Relaxed crystal structures

Al4TeS8 (F-43m), relaxed in r2SCAN:
{"group": "F-43m", "cell": {"a": 10.211}, "sites": [["Te", "4a", 0, 0, 0], ["Al", "16e", 0.3902, 0.3902, 0.3902], ["S", "16e", 0.145, 0.145, 0.145], ["S", "16e", 0.6191, 0.6191, 0.6191]]}
